Relaxed surfaces of HfTi5N4 (C2/m)

Miller indices refer to the conventional cell with roughly a = 13.1 Å, b = 3.1 Å, c = 6.2 Å, beta = 104.8°. A slab's termination, or an adsorbate's site, needn't be the most stable one. Unless it was free, the lattice is the bulk crystal's, which may come from another functional.

A (100) slab (2 Hf, 8 N and 10 Ti atoms), relaxed in RPBE with the first 7 atoms held:
20
Lattice="3.0891 0 0 0 6.188 0 0 0 25.6795" pbc="T T F"
Ti 1.545 1.416 11.728
N 0 2.852 11.741
Ti 1.545 4.312 11.814
N 1.545 1.208 13.865
Hf 0 2.829 13.93
Ti 0 5.923 13.93
N 1.545 4.449 13.994
N 0 2.885 7.511
Hf 1.545 4.494 7.622
N 0 6.095 7.59
Ti 1.545 1.403 7.863
Ti 0 3.033 9.708
N 1.545 4.485 9.727
Ti 0 5.919 9.807
Ti 1.545 1.341 16.067
N 0 2.817 16.111
Ti 1.545 4.275 16.11
Ti 0 6.02 17.962
Ti 0 2.604 18.112
N 1.545 1.217 18.274

A (100) slab with N added as an adsorbate (4 Hf, 17 N and 20 Ti atoms), relaxed in RPBE with the first 28 atoms held:
41
Lattice="6.1782 0 0 0 6.188 0 0 0 25.6795" pbc="T T F"
N 0 2.885 6.261
N 3.089 2.885 6.261
N 0 6.095 6.34
N 3.089 6.095 6.34
Hf 1.545 4.494 6.372
Hf 4.634 4.494 6.372
Ti 1.545 1.403 6.613
Ti 4.634 1.403 6.613
Ti 0 3.033 8.458
Ti 3.089 3.033 8.458
N 1.545 4.485 8.477
N 4.634 4.485 8.477
Ti 0 5.919 8.557
Ti 3.089 5.919 8.557
Ti 1.545 1.416 10.478
Ti 4.634 1.416 10.478
N 0 2.852 10.491
N 3.089 2.852 10.491
Ti 1.545 4.312 10.564
Ti 4.634 4.312 10.564
N 1.545 1.208 12.615
N 4.634 1.208 12.615
Hf 0 2.829 12.68
Hf 3.089 2.829 12.68
N 1.545 4.449 12.744
N 4.634 4.449 12.744
Ti 0 5.923 12.68
Ti 3.089 5.923 12.68
Ti 1.545 1.338 14.802
Ti 4.634 1.35 14.838
Ti 4.634 4.288 14.833
N 0 2.808 14.87
N 3.09 2.809 14.87
Ti 1.544 4.262 14.866
Ti 0.082 5.961 16.755
Ti 3.009 5.962 16.755
Ti 0.073 2.687 16.869
Ti 3.016 2.688 16.869
N 1.545 1.245 16.99
N 4.634 1.237 17.014
N 1.545 4.357 17.016

A (100) slab (2 Hf, 8 N and 10 Ti atoms), relaxed in RPBE with the first 10 atoms held:
20
Lattice="3.0891 0 0 0 6.188 0 0 0 25.6795" pbc="T T F"
N 0 2.885 6.261
N 0 6.095 6.34
Hf 1.545 4.494 6.372
Ti 1.545 1.403 6.613
Ti 0 3.033 8.458
N 1.545 4.485 8.477
Ti 0 5.919 8.557
Ti 1.545 1.416 10.478
N 0 2.852 10.491
Ti 1.545 4.312 10.564
N 1.545 1.219 12.64
Ti 0 5.932 12.643
Hf 0 2.834 12.684
N 1.545 4.457 12.724
Ti 1.545 1.351 14.82
N 0 2.832 14.862
Ti 1.545 4.294 14.853
Ti 0 6.037 16.718
Ti 0 2.62 16.861
N 1.545 1.233 17.031

A (100) slab with H added as an adsorbate (1 H, 4 Hf, 16 N and 20 Ti atoms), relaxed in RPBE with the first 20 atoms held:
41
Lattice="6.1782 0 0 0 6.188 0 0 0 25.6795" pbc="T T F"
N 0 2.885 6.261
N 3.089 2.885 6.261
N 0 6.095 6.34
N 3.089 6.095 6.34
Hf 1.545 4.494 6.372
Hf 4.634 4.494 6.372
Ti 1.545 1.403 6.613
Ti 4.634 1.403 6.613
Ti 0 3.033 8.458
Ti 3.089 3.033 8.458
N 1.545 4.485 8.477
N 4.634 4.485 8.477
Ti 0 5.919 8.557
Ti 3.089 5.919 8.557
Ti 1.545 1.416 10.478
Ti 4.634 1.416 10.478
N 0 2.852 10.491
N 3.089 2.852 10.491
Ti 1.545 4.312 10.564
Ti 4.634 4.312 10.564
N 1.545 1.219 12.635
N 4.634 1.22 12.635
Hf 3.091 2.833 12.683
Hf 6.177 2.833 12.683
N 1.545 4.454 12.722
N 4.634 4.454 12.718
Ti 3.09 5.93 12.653
Ti 6.177 5.93 12.653
Ti 1.545 1.344 14.813
Ti 4.634 1.342 14.809
Ti 1.545 4.291 14.843
N -0.001 2.829 14.858
N 3.09 2.829 14.858
Ti 4.634 4.304 14.855
Ti 0.009 6.045 16.72
Ti 3.08 6.045 16.72
Ti 0.003 2.612 16.85
Ti 3.086 2.612 16.85
H 4.634 4.28 16.888
N 1.545 1.232 17.029
N 4.634 1.227 17.037

A (100) slab with H added as an adsorbate (1 H, 4 Hf, 16 N and 20 Ti atoms), relaxed in RPBE with the first 20 atoms held:
41
Lattice="6.1782 0 0 0 6.188 0 0 0 25.6795" pbc="T T F"
N 0 2.885 6.261
N 3.089 2.885 6.261
N 0 6.095 6.34
N 3.089 6.095 6.34
Hf 1.545 4.494 6.372
Hf 4.634 4.494 6.372
Ti 1.545 1.403 6.613
Ti 4.634 1.403 6.613
Ti 0 3.033 8.458
Ti 3.089 3.033 8.458
N 1.545 4.485 8.477
N 4.634 4.485 8.477
Ti 0 5.919 8.557
Ti 3.089 5.919 8.557
Ti 1.545 1.416 10.478
Ti 4.634 1.416 10.478
N 0 2.852 10.491
N 3.089 2.852 10.491
Ti 1.545 4.312 10.564
Ti 4.634 4.312 10.564
N 1.545 1.22 12.646
N 4.633 1.22 12.646
Ti 0 5.936 12.638
Ti 3.089 5.93 12.645
Hf 0 2.834 12.686
Hf 3.089 2.828 12.677
N 1.544 4.457 12.72
N 4.634 4.457 12.72
Ti 1.547 1.362 14.827
Ti 4.631 1.362 14.827
Ti 1.548 4.294 14.831
Ti 4.63 4.294 14.831
N 0 2.829 14.882
N 3.089 2.835 14.853
Ti 3.089 6.05 16.707
Ti 0 5.965 16.825
Ti 3.089 2.618 16.855
Ti 0 2.705 16.921
N 1.532 1.248 17.026
N 4.647 1.248 17.026
H 0.002 4.352 17.94

A (100) slab with N added as an adsorbate (4 Hf, 17 N and 20 Ti atoms), relaxed in RPBE with the first 20 atoms held:
41
Lattice="6.1782 0 0 0 6.188 0 0 0 25.6795" pbc="T T F"
N 0 2.885 6.261
N 3.089 2.885 6.261
N 0 6.095 6.34
N 3.089 6.095 6.34
Hf 1.545 4.494 6.372
Hf 4.634 4.494 6.372
Ti 1.545 1.403 6.613
Ti 4.634 1.403 6.613
Ti 0 3.033 8.458
Ti 3.089 3.033 8.458
N 1.545 4.485 8.477
N 4.634 4.485 8.477
Ti 0 5.919 8.557
Ti 3.089 5.919 8.557
Ti 1.545 1.416 10.478
Ti 4.634 1.416 10.478
N 0 2.852 10.491
N 3.089 2.852 10.491
Ti 1.545 4.312 10.564
Ti 4.634 4.312 10.564
N 1.544 1.219 12.641
N 4.634 1.218 12.633
Hf 0.001 2.831 12.677
Hf 3.088 2.831 12.677
N 1.544 4.455 12.709
N 4.634 4.458 12.707
Ti 3.09 5.935 12.686
Ti 6.177 5.935 12.686
Ti 1.544 1.366 14.842
Ti 4.634 1.355 14.806
Ti 1.545 4.305 14.817
N 0.001 2.827 14.868
N 3.088 2.826 14.868
Ti 4.633 4.279 14.85
Ti 3.17 5.981 16.749
Ti 6.097 5.981 16.749
Ti 3.162 2.709 16.866
Ti 6.104 2.709 16.866
N 1.544 1.257 17.014
N 4.634 1.265 16.991
N 4.633 4.379 17.004

A (100) slab with H added as an adsorbate (1 H, 4 Hf, 16 N and 20 Ti atoms), relaxed in RPBE with the first 28 atoms held:
41
Lattice="6.1782 0 0 0 6.188 0 0 0 25.6795" pbc="T T F"
N 0 2.885 6.261
N 3.089 2.885 6.261
N 0 6.095 6.34
N 3.089 6.095 6.34
Hf 1.545 4.494 6.372
Hf 4.634 4.494 6.372
Ti 1.545 1.403 6.613
Ti 4.634 1.403 6.613
Ti 0 3.033 8.458
Ti 3.089 3.033 8.458
N 1.545 4.485 8.477
N 4.634 4.485 8.477
Ti 0 5.919 8.557
Ti 3.089 5.919 8.557
Ti 1.545 1.416 10.478
Ti 4.634 1.416 10.478
N 0 2.852 10.491
N 3.089 2.852 10.491
Ti 1.545 4.312 10.564
Ti 4.634 4.312 10.564
N 1.545 1.208 12.615
N 4.634 1.208 12.615
Hf 0 2.829 12.68
Hf 3.089 2.829 12.68
N 1.545 4.449 12.744
N 4.634 4.449 12.744
Ti 0 5.923 12.68
Ti 3.089 5.923 12.68
Ti 1.545 1.333 14.806
Ti 4.634 1.334 14.811
N 0 2.816 14.859
N 3.089 2.816 14.859
Ti 1.545 4.287 14.865
Ti 4.634 4.274 14.853
Ti 3.098 6.032 16.717
Ti 6.169 6.032 16.717
Ti 3.092 2.597 16.851
Ti 6.175 2.597 16.851
H 1.545 4.266 16.896
N 1.545 1.212 17.035
N 4.634 1.217 17.026

A (100) slab with H added as an adsorbate (1 H, 4 Hf, 16 N and 20 Ti atoms), relaxed in RPBE with the first 28 atoms held:
41
Lattice="6.1782 0 0 0 6.188 0 0 0 25.6795" pbc="T T F"
N 0 2.885 6.261
N 3.089 2.885 6.261
N 0 6.095 6.34
N 3.089 6.095 6.34
Hf 1.545 4.494 6.372
Hf 4.634 4.494 6.372
Ti 1.545 1.403 6.613
Ti 4.634 1.403 6.613
Ti 0 3.033 8.458
Ti 3.089 3.033 8.458
N 1.545 4.485 8.477
N 4.634 4.485 8.477
Ti 0 5.919 8.557
Ti 3.089 5.919 8.557
Ti 1.545 1.416 10.478
Ti 4.634 1.416 10.478
N 0 2.852 10.491
N 3.089 2.852 10.491
Ti 1.545 4.312 10.564
Ti 4.634 4.312 10.564
N 1.545 1.208 12.615
N 4.634 1.208 12.615
Hf 0 2.829 12.68
Hf 3.089 2.829 12.68
N 1.545 4.449 12.744
N 4.634 4.449 12.744
Ti 0 5.923 12.68
Ti 3.089 5.923 12.68
Ti 1.548 1.348 14.822
Ti 4.63 1.348 14.822
Ti 1.546 4.269 14.845
Ti 4.632 4.269 14.845
N 0 2.81 14.882
N 3.089 2.817 14.855
Ti 3.089 6.028 16.698
Ti 0 5.944 16.82
Ti 3.089 2.597 16.857
Ti 0 2.685 16.923
N 1.533 1.227 17.018
N 4.645 1.227 17.018
H 0.001 4.334 17.934

A (100) slab with OH added as an adsorbate (1 H, 4 Hf, 16 N, 1 O and 20 Ti atoms), relaxed in RPBE with the first 28 atoms held:
42
Lattice="6.1782 0 0 0 6.188 0 0 0 25.6795" pbc="T T F"
N 0 2.885 6.261
N 3.089 2.885 6.261
N 0 6.095 6.34
N 3.089 6.095 6.34
Hf 1.545 4.494 6.372
Hf 4.634 4.494 6.372
Ti 1.545 1.403 6.613
Ti 4.634 1.403 6.613
Ti 0 3.033 8.458
Ti 3.089 3.033 8.458
N 1.545 4.485 8.477
N 4.634 4.485 8.477
Ti 0 5.919 8.557
Ti 3.089 5.919 8.557
Ti 1.545 1.416 10.478
Ti 4.634 1.416 10.478
N 0 2.852 10.491
N 3.089 2.852 10.491
Ti 1.545 4.312 10.564
Ti 4.634 4.312 10.564
N 1.545 1.208 12.615
N 4.634 1.208 12.615
Hf 0 2.829 12.68
Hf 3.089 2.829 12.68
N 1.545 4.449 12.744
N 4.634 4.449 12.744
Ti 0 5.923 12.68
Ti 3.089 5.923 12.68
Ti 1.537 1.348 14.819
Ti 4.64 1.35 14.823
N 3.088 2.813 14.847
N 0 2.81 14.892
Ti 1.542 4.267 14.852
Ti 4.635 4.266 14.854
Ti 3.089 6.028 16.635
Ti 3.092 2.575 16.837
Ti 6.172 5.944 16.909
N 1.517 1.217 17.021
N 4.66 1.217 17.013
Ti 6.178 2.714 16.952
O 6.162 4.35 18.295
H 0.814 4.364 18.805

A (100) slab with OH added as an adsorbate (1 H, 4 Hf, 16 N, 1 O and 20 Ti atoms), relaxed in RPBE with the first 28 atoms held:
42
Lattice="6.1782 0 0 0 6.188 0 0 0 25.6795" pbc="T T F"
N 0 2.885 6.261
N 3.089 2.885 6.261
N 0 6.095 6.34
N 3.089 6.095 6.34
Hf 1.545 4.494 6.372
Hf 4.634 4.494 6.372
Ti 1.545 1.403 6.613
Ti 4.634 1.403 6.613
Ti 0 3.033 8.458
Ti 3.089 3.033 8.458
N 1.545 4.485 8.477
N 4.634 4.485 8.477
Ti 0 5.919 8.557
Ti 3.089 5.919 8.557
Ti 1.545 1.416 10.478
Ti 4.634 1.416 10.478
N 0 2.852 10.491
N 3.089 2.852 10.491
Ti 1.545 4.312 10.564
Ti 4.634 4.312 10.564
N 1.545 1.208 12.615
N 4.634 1.208 12.615
Hf 0 2.829 12.68
Hf 3.089 2.829 12.68
N 1.545 4.449 12.744
N 4.634 4.449 12.744
Ti 0 5.923 12.68
Ti 3.089 5.923 12.68
Ti 4.633 1.319 14.828
Ti 1.544 1.361 14.825
Ti 4.634 4.297 14.774
N 3.103 2.819 14.873
N 6.165 2.819 14.873
Ti 1.544 4.292 14.864
Ti 3.096 6.01 16.775
Ti 6.169 6.01 16.774
Ti 0.008 2.601 16.884
Ti 3.079 2.601 16.884
N 1.543 1.209 17.019
N 4.633 1.231 17.047
O 4.629 4.323 17.604
H 4.626 4.349 18.579

A (100) slab with OH added as an adsorbate (1 H, 4 Hf, 16 N, 1 O and 20 Ti atoms), relaxed in RPBE with the first 26 atoms held:
42
Lattice="6.1782 0 0 0 6.188 0 0 0 25.6795" pbc="T T F"
N 1.545 1.217 6.156
N 4.634 1.217 6.156
Ti 0 2.604 6.318
Ti 3.089 2.604 6.318
Ti 0 6.02 6.468
Ti 3.089 6.02 6.468
N 0 2.817 8.319
N 3.089 2.817 8.319
Ti 1.545 4.275 8.319
Ti 4.634 4.275 8.319
Ti 1.545 1.341 8.363
Ti 4.634 1.341 8.363
N 1.545 4.449 10.435
N 4.634 4.449 10.435
Hf 0 2.829 10.5
Hf 3.089 2.829 10.5
Ti 0 5.923 10.5
Ti 3.089 5.923 10.5
N 1.545 1.208 10.564
N 4.634 1.208 10.564
Ti 1.545 4.312 12.615
Ti 4.634 4.312 12.615
Ti 1.545 1.416 12.701
Ti 4.634 1.416 12.701
N 0 2.852 12.688
N 3.089 2.852 12.688
Ti 0.029 5.891 14.632
Ti 3.061 5.891 14.632
Ti 0.019 3.058 14.721
Ti 3.07 3.058 14.721
N 1.545 4.482 14.746
N 4.634 4.488 14.704
Ti 1.545 1.406 16.546
Ti 4.634 1.409 16.561
Hf 4.634 4.496 16.8
N 3.095 6.099 16.783
N 6.173 6.099 16.785
N 3.096 2.874 16.871
N 6.173 2.875 16.871
Hf 1.545 4.497 17.137
O 1.548 4.533 19.134
H 1.533 5.188 19.84

A (100) slab (2 Hf, 8 N and 10 Ti atoms), relaxed in r2SCAN with the first 10 atoms held:
20
Lattice="3.0561 0 0 0 6.1277 0 0 0 25.5619" pbc="T T F"
N 0 2.759 6.273
Hf 1.528 1.166 6.368
N 0 5.711 6.356
Ti 1.528 4.229 6.628
N 1.528 1.18 8.448
Ti 0 2.621 8.436
Ti 0 5.882 8.545
N 0 2.789 10.449
Ti 1.528 4.217 10.421
Ti 1.528 1.341 10.517
Hf 0 2.81 12.613
N 1.528 4.406 12.568
Ti 0 5.87 12.561
N 1.528 1.204 12.656
Ti 1.528 4.288 14.726
Ti 1.528 1.362 14.772
N 0 2.816 14.762
Ti 0 5.762 16.6
Ti 0 3 16.744
N 1.528 4.378 16.906

A (100) slab with H added as an adsorbate (1 H, 4 Hf, 16 N and 20 Ti atoms), relaxed in r2SCAN with the first 20 atoms held:
41
Lattice="6.1122 0 0 0 6.1277 0 0 0 25.5619" pbc="T T F"
N 0 2.759 6.273
N 3.056 2.759 6.273
Hf 1.528 1.166 6.368
Hf 4.584 1.166 6.368
N 0 5.711 6.356
N 3.056 5.711 6.356
Ti 1.528 4.229 6.628
Ti 4.584 4.229 6.628
N 1.528 1.18 8.448
N 4.584 1.18 8.448
Ti 0 2.621 8.436
Ti 3.056 2.621 8.436
Ti 0 5.882 8.545
Ti 3.056 5.882 8.545
N 0 2.789 10.449
N 3.056 2.789 10.449
Ti 1.528 4.217 10.421
Ti 4.584 4.217 10.421
Ti 1.528 1.341 10.517
Ti 4.584 1.341 10.517
N 1.528 1.209 12.648
Hf 0.001 2.811 12.612
Hf 3.055 2.811 12.612
N 1.528 4.407 12.563
N 4.584 4.408 12.564
Ti 0.001 5.872 12.574
Ti 3.055 5.872 12.574
N 4.584 1.209 12.654
Ti 1.528 4.294 14.715
Ti 4.584 4.293 14.72
Ti 1.528 1.352 14.766
Ti 4.584 1.365 14.757
N 0 2.819 14.761
N 3.056 2.819 14.761
Ti 3.064 5.754 16.603
Ti 6.105 5.753 16.603
Ti 3.059 3.008 16.737
Ti 6.109 3.008 16.737
H 1.528 1.378 16.775
N 1.528 4.386 16.914
N 4.584 4.381 16.905

A (100) slab with H added as an adsorbate (1 H, 4 Hf, 16 N and 20 Ti atoms), relaxed in r2SCAN with the first 20 atoms held:
41
Lattice="6.1122 0 0 0 6.1277 0 0 0 25.5619" pbc="T T F"
N 0 2.759 6.273
N 3.056 2.759 6.273
Hf 1.528 1.166 6.368
Hf 4.584 1.166 6.368
N 0 5.711 6.356
N 3.056 5.711 6.356
Ti 1.528 4.229 6.628
Ti 4.584 4.229 6.628
N 1.528 1.18 8.448
N 4.584 1.18 8.448
Ti 0 2.621 8.436
Ti 3.056 2.621 8.436
Ti 0 5.882 8.545
Ti 3.056 5.882 8.545
N 0 2.789 10.449
N 3.056 2.789 10.449
Ti 1.528 4.217 10.421
Ti 4.584 4.217 10.421
Ti 1.528 1.341 10.517
Ti 4.584 1.341 10.517
Hf 0 2.81 12.615
Hf 3.056 2.816 12.607
N 1.528 4.406 12.572
N 4.584 4.406 12.572
Ti 0 5.867 12.556
Ti 3.056 5.872 12.565
N 1.528 1.205 12.651
N 4.584 1.205 12.651
Ti 1.533 4.278 14.731
Ti 4.579 4.278 14.731
Ti 1.528 1.364 14.75
Ti 4.585 1.364 14.75
N 0 2.83 14.782
N 3.056 2.813 14.756
Ti 3.056 5.754 16.583
Ti 3.056 3.011 16.74
Ti 0 5.843 16.701
Ti 0 2.921 16.802
N 1.517 4.366 16.897
N 4.595 4.366 16.897
H 0 1.296 17.813

A (100) slab with N added as an adsorbate (4 Hf, 17 N and 20 Ti atoms), relaxed in r2SCAN with the first 20 atoms held:
41
Lattice="6.1122 0 0 0 6.1277 0 0 0 25.5619" pbc="T T F"
N 0 2.759 6.273
N 3.056 2.759 6.273
Hf 1.528 1.166 6.368
Hf 4.584 1.166 6.368
N 0 5.711 6.356
N 3.056 5.711 6.356
Ti 1.528 4.229 6.628
Ti 4.584 4.229 6.628
N 1.528 1.18 8.448
N 4.584 1.18 8.448
Ti 0 2.621 8.436
Ti 3.056 2.621 8.436
Ti 0 5.882 8.545
Ti 3.056 5.882 8.545
N 0 2.789 10.449
N 3.056 2.789 10.449
Ti 1.528 4.217 10.421
Ti 4.584 4.217 10.421
Ti 1.528 1.341 10.517
Ti 4.584 1.341 10.517
N 1.529 1.206 12.633
N 4.585 1.209 12.634
Hf 3.058 2.815 12.608
Hf 6.111 2.815 12.608
N 1.529 4.41 12.555
N 4.585 4.408 12.563
Ti 0.001 5.868 12.628
Ti 3.056 5.868 12.628
Ti 4.585 1.348 14.728
Ti 1.529 4.282 14.709
Ti 4.585 4.27 14.744
Ti 1.529 1.374 14.753
N 0.001 2.819 14.773
N 3.058 2.819 14.773
Ti 0.074 5.822 16.616
Ti 2.984 5.823 16.616
Ti 0.07 2.924 16.751
Ti 2.988 2.924 16.752
N 1.529 1.282 16.88
N 1.53 4.353 16.862
N 4.586 4.359 16.887

A (100) slab with Cl added as an adsorbate (1 Cl, 4 Hf, 16 N and 20 Ti atoms), relaxed in r2SCAN with the first 20 atoms held:
41
Lattice="6.1122 0 0 0 6.1277 0 0 0 25.5619" pbc="T T F"
N 0 2.759 6.273
N 3.056 2.759 6.273
Hf 1.528 1.166 6.368
Hf 4.584 1.166 6.368
N 0 5.711 6.356
N 3.056 5.711 6.356
Ti 1.528 4.229 6.628
Ti 4.584 4.229 6.628
N 1.528 1.18 8.448
N 4.584 1.18 8.448
Ti 0 2.621 8.436
Ti 3.056 2.621 8.436
Ti 0 5.882 8.545
Ti 3.056 5.882 8.545
N 0 2.789 10.449
N 3.056 2.789 10.449
Ti 1.528 4.217 10.421
Ti 4.584 4.217 10.421
Ti 1.528 1.341 10.517
Ti 4.584 1.341 10.517
Ti 3.059 5.865 12.547
Ti 6.109 5.865 12.547
N 1.528 1.208 12.642
Hf 3.059 2.813 12.611
Hf 6.109 2.813 12.611
N 1.528 4.405 12.567
N 4.584 4.406 12.575
N 4.584 1.201 12.658
Ti 1.528 1.35 14.691
Ti 1.528 4.299 14.732
Ti 4.584 4.262 14.73
Ti 4.584 1.347 14.776
N 0.006 2.813 14.771
N 3.05 2.813 14.771
Ti 0.004 5.755 16.666
Ti 3.052 5.755 16.666
Ti 0.009 2.974 16.773
Ti 3.048 2.974 16.773
N 1.528 4.351 16.903
N 4.584 4.353 16.895
Cl 1.528 1.297 18.157

A (100) slab with Cl added as an adsorbate (1 Cl, 4 Hf, 16 N and 20 Ti atoms), relaxed in r2SCAN with the first 20 atoms held:
41
Lattice="6.1122 0 0 0 6.1277 0 0 0 25.5619" pbc="T T F"
N 0 2.759 6.273
N 3.056 2.759 6.273
Hf 1.528 1.166 6.368
Hf 4.584 1.166 6.368
N 0 5.711 6.356
N 3.056 5.711 6.356
Ti 1.528 4.229 6.628
Ti 4.584 4.229 6.628
N 1.528 1.18 8.448
N 4.584 1.18 8.448
Ti 0 2.621 8.436
Ti 3.056 2.621 8.436
Ti 0 5.882 8.545
Ti 3.056 5.882 8.545
N 0 2.789 10.449
N 3.056 2.789 10.449
Ti 1.528 4.217 10.421
Ti 4.584 4.217 10.421
Ti 1.528 1.341 10.517
Ti 4.584 1.341 10.517
Ti 0 5.868 12.545
Hf 0 2.808 12.615
Hf 3.056 2.814 12.608
N 1.529 4.406 12.571
N 4.584 4.406 12.571
Ti 3.056 5.873 12.569
N 1.527 1.203 12.654
N 4.585 1.203 12.654
Ti 1.524 4.279 14.724
Ti 4.588 4.279 14.724
Ti 1.523 1.369 14.763
Ti 4.589 1.369 14.762
N 0 2.819 14.789
N 3.056 2.816 14.752
Ti 3.056 5.751 16.522
Ti 3.056 3.023 16.725
Ti 0 2.936 16.823
Ti 0 5.792 16.759
N 1.514 4.37 16.892
N 4.598 4.37 16.892
Cl 6.107 1.288 18.661

A (100) slab with Cl added as an adsorbate (1 Cl, 4 Hf, 16 N and 20 Ti atoms), relaxed in r2SCAN with the first 20 atoms held:
41
Lattice="6.1122 0 0 0 6.1277 0 0 0 25.5619" pbc="T T F"
N 1.528 4.393 6.163
N 4.584 4.393 6.163
Ti 0 3.015 6.316
Ti 3.056 3.015 6.316
Ti 0 5.777 6.471
Ti 3.056 5.777 6.471
Ti 1.528 1.38 8.283
Ti 4.584 1.38 8.283
N 0 2.829 8.299
N 3.056 2.829 8.299
Ti 1.528 4.295 8.34
Ti 4.584 4.295 8.34
N 1.528 1.213 10.388
N 4.584 1.213 10.388
Hf 0 2.815 10.453
Hf 3.056 2.815 10.453
N 1.528 4.417 10.517
N 4.584 4.417 10.517
Ti 0 5.879 10.453
Ti 3.056 5.879 10.453
Ti 1.528 1.338 12.527
Ti 4.584 1.337 12.539
N 0 2.795 12.604
N 3.056 2.795 12.604
Ti 1.528 4.216 12.657
Ti 4.584 4.214 12.659
Ti 0.019 5.909 14.514
Ti 3.037 5.909 14.514
N 1.528 1.181 14.642
N 4.584 1.178 14.619
Ti 0.015 2.592 14.616
Ti 3.041 2.592 14.616
Ti 1.528 4.222 16.43
Ti 4.584 4.22 16.432
N 3.063 5.701 16.627
N 6.105 5.701 16.627
Hf 4.584 1.16 16.701
N 3.063 2.765 16.728
N 6.105 2.765 16.728
Hf 1.528 1.164 16.924
Cl 1.528 1.051 19.328
